Relaxed structures from a DFT study of the aqueous cleavage of the Si-N bond of Si(NHSiH3)3-NH2 (a cluster model of silicon nitride) by H2SO4; 3 further explicit waters, its parts already together

They can include metastable forms and fragments. Learned potentials proposed many of the starting structures.

The reactants' complex (22 H, 4 N, 7 O, 1 S and 4 Si atoms, singlet), relaxed in B3LYP-D4 in a continuum of water:
38
pbc="F F F"
Si -1.819 0.56 3.871
N -1.678 0.348 2.15
Si -0.355 0.768 1.174
N 0.441 -0.555 0.48
Si 0.519 -2.172 1.098
N 0.719 1.778 2.019
Si 2.424 1.501 2.225
N -0.999 1.73 -0.247
O 1.839 -0.105 -2.078
S 1.571 1.106 -2.87
O 0.326 0.769 -3.797
O 2.627 1.431 -3.808
O 1.174 2.224 -2.01
O 0.996 -2.663 -2.702
O -1.665 -2.506 -2.17
O -1.823 0.14 -2.448
H -3.117 -0.027 4.279
H -0.719 -0.121 4.599
H -1.787 1.996 4.248
H -2.457 -0.141 1.704
H 0.95 -0.396 -0.401
H 1.754 -2.81 0.583
H 0.547 -2.14 2.58
H -0.644 -3.004 0.687
H 0.363 2.655 2.404
H 3.156 1.529 0.934
H 2.938 2.583 3.098
H 2.68 0.187 2.863
H -0.216 2.1 -0.826
H -1.578 2.529 0.037
H 1.346 -1.766 -2.499
H -0.506 0.526 -3.262
H -0.692 -2.636 -2.317
H 1.516 -3.267 -2.151
H -1.829 -0.852 -2.321
H -1.826 -2.802 -1.261
H -1.554 1.149 -0.912
H -2.622 0.353 -2.954

The products' complex (22 H, 4 N, 7 O, 1 S and 4 Si atoms, singlet), relaxed in B3LYP-D4 in a continuum of water:
38
pbc="F F F"
Si 0.898 2.664 -2.637
N 0.512 1.116 -1.956
Si 0.241 0.79 -0.307
N 0.164 2.249 0.569
Si 1.293 2.87 1.726
N 1.435 -0.259 0.317
Si 3.014 -0.508 -0.363
N -0.263 -2.9 0.13
O -3.012 -0.289 -1.722
S -2.696 0.359 -0.45
O -3.457 -0.188 0.672
O -2.712 1.811 -0.524
O -1.196 -0.071 -0.127
O -1.959 -1.947 2.218
O 0.474 -0.876 3.066
O -1.578 -2.582 -2.336
H 1.201 2.453 -4.073
H 2.078 3.268 -1.97
H -0.224 3.631 -2.523
H 0.403 0.349 -2.62
H -2.193 -3.282 -2.601
H 1.154 2.239 3.067
H 2.681 2.634 1.261
H 1.052 4.326 1.872
H 1.31 -0.511 1.309
H 2.933 -1.285 -1.625
H 3.808 -1.273 0.629
H 3.713 0.767 -0.665
H -0.772 -2.867 -0.784
H 0.173 -3.818 0.261
H -2.515 -2.458 2.825
H -2.143 -1.794 -2.167
H 0.33 -0.007 3.468
H -0.424 -1.198 2.826
H -0.923 -2.699 0.909
H -0.698 2.786 0.454
H 0.461 -2.164 0.129
H -2.564 -1.334 1.743

An intermediate (22 H, 4 N, 7 O, 1 S and 4 Si atoms, singlet), relaxed in B3LYP-D4 in a continuum of water:
38
pbc="F F F"
Si -0.381 2.7 -1.284
N -0.242 0.985 -1.082
Si 0.827 -0.161 -0.39
N 0.525 -0.639 1.394
Si 1.691 -1.819 2.135
N 2.169 -0.955 -1.106
Si 2.15 -2.405 -2.066
N 2.004 1.258 0.321
O -2.011 -1.659 0.702
S -1.692 -1.932 -0.714
O -2.438 -1.043 -1.616
O -1.819 -3.335 -1.064
O -0.183 -1.583 -0.885
O -2.639 1.008 1.61
O -3.864 1.252 -0.884
O -0.161 1.954 2.294
H -1.027 2.956 -2.595
H -1.202 3.354 -0.234
H 0.962 3.331 -1.267
H -1.037 0.52 -1.53
H 0.425 0.223 1.974
H 3.029 -1.202 2.061
H 1.593 -3.065 1.357
H 1.255 -2.005 3.534
H 3.075 -0.491 -1.076
H 3.547 -2.581 -2.543
H 1.778 -3.616 -1.296
H 1.271 -2.313 -3.257
H 2.821 0.885 0.817
H 2.384 1.862 -0.416
H -2.453 0.069 1.405
H -3.382 0.456 -1.2
H -3.741 1.917 -1.578
H -3.053 1.326 0.777
H -0.173 2.227 3.223
H -0.425 -1.065 1.421
H 1.516 1.867 0.992
H -1.098 1.72 2.069

An intermediate (22 H, 4 N, 7 O, 1 S and 4 Si atoms, singlet), relaxed in B3LYP-D4 in a continuum of water:
38
pbc="F F F"
Si 0.273 -2.864 0.442
N 1.028 -1.277 0.374
Si 0.467 -0.012 -0.724
N 0.547 -0.186 -2.438
Si -0.605 -0.891 -3.523
N -0.088 1.507 -0.031
Si -0.267 2.963 -0.971
N 2.343 0.731 -0.731
O -1.18 -0.823 -0.721
S -2.612 -0.459 -0.223
O -2.449 0.152 1.116
O -3.338 -1.723 -0.173
O -3.178 0.502 -1.164
O 1.24 2.118 2.382
O -1.561 -0.684 3.489
O 0.887 -0.356 2.925
H 1.285 -3.744 1.084
H -0.933 -2.855 1.296
H -0.052 -3.433 -0.885
H 2.045 -1.37 0.418
H 1.411 0.092 -2.9
H -1.881 -0.143 -3.606
H -0.924 -2.309 -3.223
H 0.031 -0.847 -4.867
H -0.919 1.354 0.554
H -1.247 2.853 -2.081
H 1.051 3.308 -1.561
H -0.704 4.052 -0.065
H 2.652 0.975 0.215
H 2.433 1.588 -1.286
H 0.857 2.011 1.468
H -1.959 -0.479 2.602
H -0.102 -0.489 3.221
H 2.174 2.345 2.25
H 0.932 -0.714 1.967
H -1.756 -1.62 3.655
H 3.036 0.076 -1.108
H 1.063 0.652 2.826

A reactant or product on its own (13 H, 3 N, 4 O, 1 S and 4 Si atoms, singlet), relaxed in B3LYP-D4 in a continuum of water:
25
pbc="F F F"
O 3.904 1.123 -0.75
S 2.648 0.801 -1.393
O 1.831 1.965 -1.738
O 2.741 -0.184 -2.452
O 1.801 0.065 -0.204
Si 0.159 -0.045 -0.056
N -0.705 -0.589 -1.394
Si -0.63 -2.178 -2.117
N -0.127 -0.894 1.366
Si -1.611 -1.681 1.849
N -0.325 1.717 0.14
Si -0.085 2.444 1.817
H -1.303 1.86 -0.156
H -1.22 0.115 -1.928
H -0.106 -2.099 -3.501
H -1.972 -2.807 -2.148
H 0.283 -2.976 -1.267
H 0.662 -0.999 2.008
H -1.633 -1.747 3.327
H -2.747 -0.878 1.341
H -1.714 -3.053 1.293
H 0.245 2.239 -0.557
H 1.244 1.983 2.252
H -0.156 3.904 1.627
H -1.186 1.914 2.639
